Relaxed structures: amorphous In45Sn35Zn20 oxide

A learned potential made each cell by melting and quenching, and DFT then relaxed it at 0 K.

A cell of the glass, with its volume free (In18O63Sn14Zn8), relaxed in r2SCAN+rVV10:
103
Lattice="10.9542 0 0 0 10.9542 0 0 0 10.9542" pbc="T T T"
Sn 1.801 3.588 0.06
Zn 8.617 0.067 0.232
O 3.29 2.182 0.2
O 6.583 6.201 0.167
O 0.579 2.025 0.302
In 5.436 1.601 0.628
Sn 4.836 7.204 0.749
Sn 3.201 10.338 0.711
O 9.213 5.008 0.808
O 0.424 7.527 0.753
O 8.5 7.965 0.851
O 3.152 8.291 0.923
O 10.384 10.46 0.938
O 7.191 0.543 1.407
O 1.126 4.857 1.417
O 9.315 2.316 1.674
O 3.882 5.605 1.67
O 6.06 3.14 1.873
Sn 10.121 8.663 1.855
O 4.736 10.879 1.931
In 7.734 6.191 1.961
In 1.87 6.718 2.136
O 2.16 0.134 2.281
In 0.188 1.106 2.268
O 5.86 7.877 2.404
In 6.736 9.75 2.511
In 10.202 4.301 2.615
O 3.325 2.802 2.903
Sn 4.735 4.286 2.906
In 7.602 2.125 2.954
O 8.745 9.512 3.05
O 9.437 6.248 3.226
O 0.436 8.123 3.29
O 0.485 2.832 3.431
O 6.363 5.356 3.368
Sn 3.727 0.847 3.578
O 3.034 7.517 3.651
O 8.72 3.634 4.028
O 0.198 0.016 4.138
O 5.569 1.435 4.14
Zn 4.796 8.328 4.114
O 1.236 5.412 4.279
In 1.617 9.398 4.423
Sn 2.024 3.475 4.526
O 3.635 9.991 4.489
O 8.124 1.025 4.661
O 3.756 4.665 4.659
O 6.469 9.307 4.693
Zn 7.382 4.813 4.872
In 9.378 10.32 4.911
In 10.462 6.656 5.043
O 2.56 1.56 5.091
Sn 2.82 6.428 5.332
Zn 9.09 2.538 5.664
O 9.485 8.369 5.785
In 6.326 0.543 5.866
O 4.437 7.566 5.945
O 1.265 7.694 5.878
O 7.636 6.351 5.992
Sn 7.418 8.268 6.183
O 1.153 3.236 6.393
O 7.626 3.644 6.427
O 1.604 10.162 6.504
Sn 1.199 1.178 6.581
O 7.962 10.146 6.627
O 10.091 1.155 6.68
Zn 3.489 9.461 6.65
O 10.323 5.437 6.795
O 2.913 5.618 7.127
O 4.983 10.568 7.062
O 4.717 2.44 7.414
Zn 0.476 8.519 7.541
In 8.433 5.358 7.707
O 7.216 1.256 7.787
In 1.138 4.888 7.896
In 4.604 6.669 7.93
Sn 6.52 3.114 8.06
O 6.543 8.035 8.073
Sn 8.858 0.13 8.153
O 6.084 5.156 8.216
O 3.682 8.558 8.446
O 1.868 1.287 8.494
O 10.499 9.954 8.5
O 0.913 7.006 8.884
In 5.414 9.808 8.888
Sn 3.666 2.113 9.058
O 8.196 3.771 9.094
O 8.905 6.857 9.137
O 2.685 3.913 9.251
O 7.81 9.98 9.62
O 9.456 1.208 9.768
O 0.131 4.315 9.761
Zn 2.343 7.982 9.767
In 0.484 0.317 9.91
O 5.562 2.934 9.931
O 4.108 6.328 10.012
Sn 7.517 7.95 10.002
O 4.481 0.295 10.105
Zn 5.48 4.872 10.116
O 1.916 9.904 10.283
In 10.474 6.253 10.39
In 9.439 3.159 10.627
O 5.789 8.758 10.728

A cell of the glass, with its volume free (In18O63Sn14Zn8), relaxed in r2SCAN+rVV10:
103
Lattice="10.9977 0 0 0 10.9977 0 0 0 10.9977" pbc="T T T"
Zn 5.281 1.415 0.133
O 2.75 7.358 0.13
O 5.702 3.428 0.159
O 6.485 6.236 0.181
O 8.013 9.868 0.331
O 9.58 1.401 0.642
Sn 2.793 10.916 0.6
O 8.358 4.11 0.895
Sn 1.896 5.777 1.022
Sn 0.276 8.836 1.001
O 1.24 1.163 1.109
O 6.954 1.161 1.158
In 9.897 5.331 1.476
O 5.376 8.246 1.497
O 8.564 6.941 1.571
O 4.472 10.982 1.67
O 2.092 9.399 1.793
In 6.473 10.128 1.804
O 0.335 7.001 1.879
In 8.222 2.508 2.146
Zn 5.342 3.607 2.099
O 0.937 4.383 2.121
Sn 6.665 6.826 2.182
Zn 3.567 8.278 2.348
O 10.364 9.979 2.345
O 5.13 5.491 2.414
Zn 10.871 0.897 2.48
O 3.888 2.435 2.594
O 2.672 6.42 2.902
O 7.561 8.775 3.053
In 2.279 3.414 3.282
O 9.443 4.659 3.446
O 6.756 3.2 3.462
O 9.459 1.748 3.572
In 4.278 0.726 3.769
In 0.727 6.603 3.947
O 6.045 10.702 3.893
O 0.981 1.971 4
In 9.432 9.336 4.077
O 4.399 8.306 4.184
In 4.385 6.006 4.309
O 6.654 6.653 4.25
O 9.878 7.358 4.579
Sn 10.306 3.251 4.708
Sn 6.347 8.876 4.7
O 2.755 10.676 4.77
O 3.159 4.3 4.933
In 8.494 5.876 5.044
O 0.527 4.866 5.184
O 5.017 1.924 5.386
Sn 6.8 2.933 5.421
O 10.903 10.159 5.412
Sn 1.149 0.683 5.598
O 1.628 7.6 5.565
O 8.057 9.488 5.64
O 8.633 3.869 5.827
In 3.484 9.016 6.046
O 5.594 4.434 6.172
O 10.652 2.008 6.281
O 3.89 6.546 6.29
Sn 3.87 3.171 6.499
O 5.776 8.32 6.546
In 1.903 5.75 6.615
Zn 0.363 8.699 6.642
O 2.449 1.675 6.708
O 7.516 1.677 6.78
O 7.578 6.344 6.907
In 8.085 8.354 7.335
Sn 5.594 6.342 7.354
O 4.599 10.514 7.405
O 1.969 9.618 7.513
Zn 6.004 0.916 7.646
O 10.034 7.745 7.651
In 9.275 2.568 7.771
O 2.807 4.306 7.808
O 4.634 2.319 8.164
O 10.624 4.392 8.213
In 3.126 0.647 8.47
O 1.387 6.637 8.511
O 4.402 7.541 8.758
O 9.567 0.631 9.033
O 5.636 5.077 8.982
Sn 10.439 6.3 9.04
Zn 5.359 9.466 8.954
O 1.183 1.888 9.121
O 7.041 8.501 9.053
In 2.379 8.37 9.2
In 1.396 3.94 9.313
O 7.973 2.775 9.427
O 6.231 0.367 9.574
Zn 4.345 3.456 9.699
O 8.581 5.95 9.663
O 3.565 9.933 9.956
Sn 7.258 4.487 10.236
Sn 8.025 0.713 10.382
Sn 0.072 0.918 10.396
O 3.477 1.514 10.455
In 4.568 6.404 10.494
O 10.323 7.911 10.471
O 0.941 10.077 10.464
O 3.068 4.689 10.693
O 0.306 5.25 10.727
In 8.161 7.871 10.668
